Relaxed structures: Amm2 La4O4Se3(100) on Pa-3 PtAs2(100)

4 cells of La4O4Se3(100) on 3 of PtAs2(100), with [010] along [011]; the film is strained by +3.6% and −3.3% in the plane and −0.1% along its normal. The learned potential PET-MAD placed the film on the substrate, for up to three pairs of terminations. DFT then relaxed up to 6 Å on each side of the interface, with the rest of the substrate held and the rest of the film rigid, and the same atoms of each slab alone.

The interface (96 As, 48 La, 48 O, 48 Pt and 36 Se atoms), relaxed in r2SCAN+rVV10:
276
Lattice="5.9958 5.9958 0 -11.9915 5.9958 0 0 0 64" pbc="T T F"
As -0.77 0.824 7.235
As -2.232 3.82 7.233
As 3.763 3.82 7.233
As -6.765 6.82 7.235
As -0.77 6.82 7.235
As -2.233 9.816 7.233
Pt -0.061 3.022 8.013
Pt -8.934 6.016 8.014
Pt -2.938 6.016 8.014
Pt 3.057 6.016 8.014
Pt -6.057 9.018 8.013
Pt -0.061 9.018 8.013
As -3.704 2.333 8.471
As 2.292 2.333 8.471
As -5.292 5.333 8.47
As 0.703 5.333 8.47
As -3.704 8.329 8.471
As -5.292 11.329 8.47
As -0.705 2.29 10.225
As -8.292 5.289 10.229
As -2.296 5.289 10.229
As 3.699 5.289 10.229
As -6.701 8.286 10.225
As -0.705 8.286 10.225
Pt -3.006 2.991 10.876
Pt 2.99 2.992 10.876
Pt -5.99 5.99 10.876
Pt 0.005 5.99 10.876
Pt -3.006 8.987 10.876
Pt -5.99 11.985 10.876
As -5.289 3.704 11.564
As 0.707 3.704 11.564
As -9.705 6.702 11.566
As -3.709 6.702 11.566
As 2.287 6.702 11.566
As -5.289 9.699 11.564
As -0.697 0.697 13.175
As -2.301 3.695 13.175
As 3.695 3.695 13.175
As -6.693 6.693 13.175
As -0.697 6.693 13.175
As -2.301 9.691 13.175
Pt -5.996 2.998 13.873
Pt 0 2.998 13.873
Pt -8.994 5.996 13.873
Pt -2.998 5.996 13.873
Pt 2.998 5.996 13.873
Pt -5.996 8.994 13.873
As -3.695 2.301 14.57
As 2.301 2.301 14.57
As -5.299 5.299 14.57
As 0.697 5.299 14.57
As -3.695 8.296 14.57
As -5.299 11.294 14.57
As -0.697 2.301 16.173
As -8.296 5.299 16.173
As -2.301 5.299 16.173
As 3.695 5.299 16.173
As -6.693 8.296 16.173
As -0.697 8.296 16.173
Pt 0 0 16.87
Pt -2.998 2.998 16.87
Pt 2.998 2.998 16.87
Pt -5.996 5.996 16.87
Pt 0 5.996 16.87
Pt -2.998 8.994 16.87
As -5.299 3.695 17.568
As 0.697 3.695 17.568
As -9.691 6.693 17.568
As -3.695 6.693 17.568
As 2.301 6.693 17.568
As -5.299 9.691 17.568
As -0.697 0.697 19.171
As -2.301 3.695 19.171
As 3.695 3.695 19.171
As -6.693 6.693 19.171
As -0.697 6.693 19.171
As -2.301 9.691 19.171
Pt -5.996 2.998 19.868
Pt 0 2.998 19.868
Pt -8.994 5.996 19.868
Pt -2.998 5.996 19.868
Pt 2.998 5.996 19.868
Pt -5.996 8.994 19.868
As -3.695 2.301 20.566
As 2.301 2.301 20.566
As -5.299 5.299 20.566
As 0.697 5.299 20.566
As -3.695 8.296 20.566
As -5.299 11.294 20.566
As -0.697 2.301 22.169
As -8.296 5.299 22.169
As -2.301 5.299 22.169
As 3.695 5.299 22.169
As -6.693 8.296 22.169
As -0.697 8.296 22.169
Pt 0 0 22.866
Pt -2.998 2.998 22.866
Pt 2.998 2.998 22.866
Pt -5.996 5.996 22.866
Pt 0 5.996 22.866
Pt -2.998 8.994 22.866
As -5.299 3.695 23.564
As 0.697 3.695 23.564
As -9.691 6.693 23.564
As -3.695 6.693 23.564
As 2.301 6.693 23.564
As -5.299 9.691 23.564
As -0.684 0.677 25.158
As -2.309 3.714 25.158
As -6.699 6.71 25.191
As -0.719 6.714 25.161
As -8.299 9.679 25.173
As -2.309 9.702 25.186
Pt -0.023 2.986 25.816
Pt -6.014 3.009 25.869
Pt -9.002 6.006 25.863
Pt -3.014 6.001 25.878
Pt 3.009 5.987 25.862
Pt -6.001 9.004 25.883
As -3.728 2.295 26.484
As 2.27 2.29 26.526
As 0.691 5.273 26.468
As -5.278 11.275 26.528
As -5.315 5.294 26.568
As -3.713 8.282 26.558
As -0.771 2.335 28.14
As 3.732 5.337 28.232
As -8.256 5.373 28.284
As -2.377 5.445 28.27
As -0.693 8.431 28.271
As -6.678 8.427 28.364
Pt -3.055 3.131 28.724
Pt -0.047 6.126 28.703
Pt -3.037 9.092 28.747
Pt 0.007 0.102 28.792
Pt -5.945 6.102 28.8
Pt 2.957 3.113 28.855
As 0.655 3.892 29.281
As 2.177 6.893 29.262
As -9.786 6.885 29.494
As -5.225 3.899 29.642
As -3.766 6.908 29.648
As -5.174 9.879 29.637
O -9.748 6.742 31.366
Se -0.31 3.363 31.522
Se 2.585 6.396 31.596
La 5.705 6.094 31.764
La 2.797 3.234 31.859
O -7.121 9.995 32.025
La -3.199 3.057 33.333
La -0.119 6.002 33.389
La -8.886 5.78 33.494
La -5.907 8.822 33.506
O -2.241 5.133 33.617
O -8.192 7.991 33.621
O 0.708 8.144 33.629
O -5.121 11.127 33.591
Se -5.772 5.66 34.206
Se 0.138 2.751 34.281
Se -2.806 8.687 34.314
Se 3.083 5.79 34.455
O -3.571 3.445 35.667
La -2.947 5.822 35.654
O -9.543 6.42 35.68
O -0.567 6.437 35.688
La -8.957 8.815 35.709
La 0.039 8.831 35.664
O -6.555 9.449 35.678
La -5.946 11.842 35.702
Se -5.964 5.843 36.705
Se -2.952 8.816 36.818
Se 0.107 2.746 36.885
Se 3.108 5.743 36.98
O -2.299 5.175 37.845
O -8.295 8.173 37.845
O 0.698 8.173 37.845
O -5.297 11.171 37.845
La -2.95 2.824 37.901
La -8.946 5.822 37.901
La 0.047 5.822 37.901
La -5.948 8.82 37.901
La 2.89 3.01 39.922
Se -0.317 3.157 39.922
O -3.828 3.707 39.922
La -3.105 6.008 39.922
La 5.888 6.008 39.922
Se -6.312 6.155 39.922
Se 2.681 6.155 39.922
O -9.824 6.704 39.922
O -0.83 6.704 39.922
La -0.107 9.005 39.922
Se -3.314 9.153 39.922
O -6.826 9.702 39.922
La -2.95 2.822 41.944
La -8.946 5.819 41.944
La 0.048 5.819 41.944
La -5.948 8.817 41.944
O -2.298 5.173 42.002
O -8.293 8.171 42.002
O 0.7 8.171 42.002
O -5.296 11.169 42.002
Se 0.115 2.774 42.946
Se -5.881 5.772 42.946
Se 3.112 5.772 42.946
Se -2.883 8.77 42.946
O -3.566 3.454 44.187
La -2.942 5.839 44.186
O -9.562 6.452 44.187
O -0.568 6.452 44.187
La -8.937 8.837 44.186
La 0.056 8.837 44.186
O -6.564 9.45 44.187
La -5.94 11.835 44.186
Se 0.113 2.776 45.432
Se -5.883 5.774 45.432
Se 3.111 5.774 45.432
Se -2.885 8.771 45.432
La -2.95 2.824 46.429
O -2.299 5.175 46.373
La -8.946 5.822 46.429
La 0.047 5.822 46.429
O -8.295 8.173 46.373
O 0.698 8.173 46.373
La -5.948 8.82 46.429
O -5.297 11.171 46.373
Se -0.317 3.157 48.45
Se -6.312 6.155 48.45
Se 2.681 6.155 48.45
Se -3.314 9.153 48.45
La 2.89 3.01 48.45
O -3.828 3.707 48.45
La -3.105 6.008 48.45
La 5.888 6.008 48.45
O -9.824 6.704 48.45
O -0.83 6.704 48.45
La -0.107 9.005 48.45
O -6.826 9.702 48.45
La -2.95 2.822 50.473
O -2.298 5.173 50.531
La -8.946 5.819 50.473
La 0.048 5.819 50.473
O -8.293 8.171 50.531
O 0.7 8.171 50.531
La -5.948 8.817 50.473
O -5.296 11.169 50.531
Se 0.115 2.774 51.474
Se -5.881 5.772 51.474
Se 3.112 5.772 51.474
Se -2.883 8.77 51.474
O -3.599 3.482 52.628
La -3.016 5.898 52.608
O -0.601 6.48 52.628
La -0.018 8.896 52.608
O -9.517 6.402 52.719
O -6.519 9.4 52.719
La -8.886 8.768 52.759
La -5.888 11.766 52.759
Se 0.185 2.704 54.008
Se 3.183 5.702 54.008
Se -5.859 5.746 54.114
Se -2.861 8.744 54.114
La -2.937 2.822 54.745
O -2.228 5.112 54.706
La 0.061 5.82 54.745
O 0.77 8.11 54.706
O -8.17 8.054 54.782
O -5.172 11.052 54.782
La -8.97 5.854 54.99
La -5.972 8.852 54.99
La -3.108 5.997 56.633
La -0.11 8.995 56.633
O -3.82 3.706 56.658
O -0.822 6.704 56.658
Se -6.228 6.127 56.901
Se -3.23 9.125 56.901

The strained slab of Amm2 La4O4Se3(100) alone (48 La, 48 O and 36 Se atoms), relaxed in r2SCAN+rVV10:
132
Lattice="5.9958 5.9958 0 -11.9915 5.9958 0 0 0 40.32" pbc="T T F"
Se -0.284 3.096 7.414
Se 2.714 6.094 7.414
La 2.842 2.968 7.701
La 5.84 5.965 7.701
O -9.857 6.67 7.663
O -6.859 9.668 7.663
La -3.007 2.818 9.347
La -0.009 5.816 9.347
O -2.199 5.008 9.552
La -8.97 5.784 9.581
O 0.799 8.006 9.552
O -8.252 8.064 9.613
La -5.972 8.782 9.581
O -5.254 11.061 9.613
Se 0.119 2.691 10.155
Se 3.117 5.689 10.157
Se -5.825 5.637 10.271
Se -2.826 8.634 10.266
O -3.548 3.359 11.621
La -2.918 5.726 11.578
O -0.55 6.357 11.621
La 0.08 8.724 11.579
O -9.613 6.427 11.708
La -9.031 8.842 11.727
O -6.616 9.425 11.708
La -6.033 11.84 11.727
Se 0.075 2.732 12.802
Se 3.073 5.73 12.803
Se -5.955 5.761 12.781
Se -2.959 8.76 12.774
O -2.319 5.129 13.826
O -8.315 8.127 13.826
O 0.679 8.127 13.826
O -5.317 11.125 13.826
La -2.97 2.779 13.882
La -8.966 5.776 13.882
La 0.028 5.776 13.882
La -5.968 8.774 13.882
La 2.871 2.964 15.903
Se -0.336 3.112 15.903
O -3.848 3.661 15.904
La -3.125 5.962 15.903
La 5.869 5.962 15.903
Se -6.332 6.109 15.903
Se 2.662 6.109 15.903
O -9.844 6.659 15.904
O -0.85 6.659 15.904
La -0.127 8.96 15.903
Se -3.334 9.107 15.903
O -6.846 9.656 15.904
La -2.97 2.776 17.926
La -8.966 5.774 17.926
La 0.028 5.774 17.926
La -5.968 8.771 17.926
O -2.317 5.128 17.984
O -8.313 8.126 17.984
O 0.681 8.126 17.984
O -5.315 11.123 17.984
Se 0.095 2.728 18.927
Se -5.901 5.726 18.927
Se 3.093 5.726 18.927
Se -2.903 8.724 18.927
O -3.585 3.408 20.168
La -2.961 5.793 20.167
O -9.581 6.406 20.168
O -0.588 6.406 20.168
La -8.957 8.791 20.167
La 0.037 8.791 20.167
O -6.583 9.404 20.168
La -5.959 11.789 20.167
Se 0.094 2.73 21.413
Se -5.902 5.728 21.413
Se 3.092 5.728 21.413
Se -2.904 8.726 21.413
La -2.97 2.779 22.411
O -2.319 5.129 22.355
La -8.966 5.776 22.411
La 0.028 5.776 22.411
O -8.315 8.127 22.355
O 0.679 8.127 22.355
La -5.968 8.774 22.411
O -5.317 11.125 22.355
La 2.871 2.964 24.432
Se -0.336 3.112 24.431
O -3.848 3.661 24.432
La -3.125 5.962 24.432
La 5.869 5.962 24.432
Se -6.332 6.109 24.431
Se 2.662 6.109 24.431
O -9.844 6.659 24.432
O -0.85 6.659 24.432
La -0.127 8.96 24.432
Se -3.334 9.107 24.431
O -6.846 9.656 24.432
La -2.97 2.776 26.454
O -2.317 5.128 26.512
La -8.966 5.774 26.454
La 0.028 5.774 26.454
O -8.313 8.126 26.512
O 0.681 8.126 26.512
La -5.968 8.771 26.454
O -5.315 11.123 26.512
Se 0.095 2.728 27.456
Se -5.901 5.726 27.456
Se 3.093 5.726 27.456
Se -2.903 8.724 27.456
O -3.618 3.436 28.609
La -3.036 5.853 28.59
O -0.62 6.434 28.609
La -0.038 8.851 28.59
O -9.536 6.356 28.701
La -8.905 8.722 28.741
O -6.538 9.354 28.701
La -5.907 11.72 28.741
Se 0.165 2.658 29.989
Se 3.163 5.656 29.989
Se -5.879 5.7 30.095
Se -2.881 8.698 30.095
La -2.956 2.777 30.726
O -2.248 5.067 30.688
La 0.042 5.775 30.726
O 0.75 8.065 30.688
O -8.189 8.008 30.764
O -5.191 11.006 30.764
La -8.99 5.809 30.972
La -5.992 8.806 30.972
O -3.839 3.66 32.64
La -3.128 5.951 32.615
O -0.842 6.658 32.64
La -0.13 8.949 32.615
Se -6.247 6.081 32.883
Se -3.249 9.079 32.883
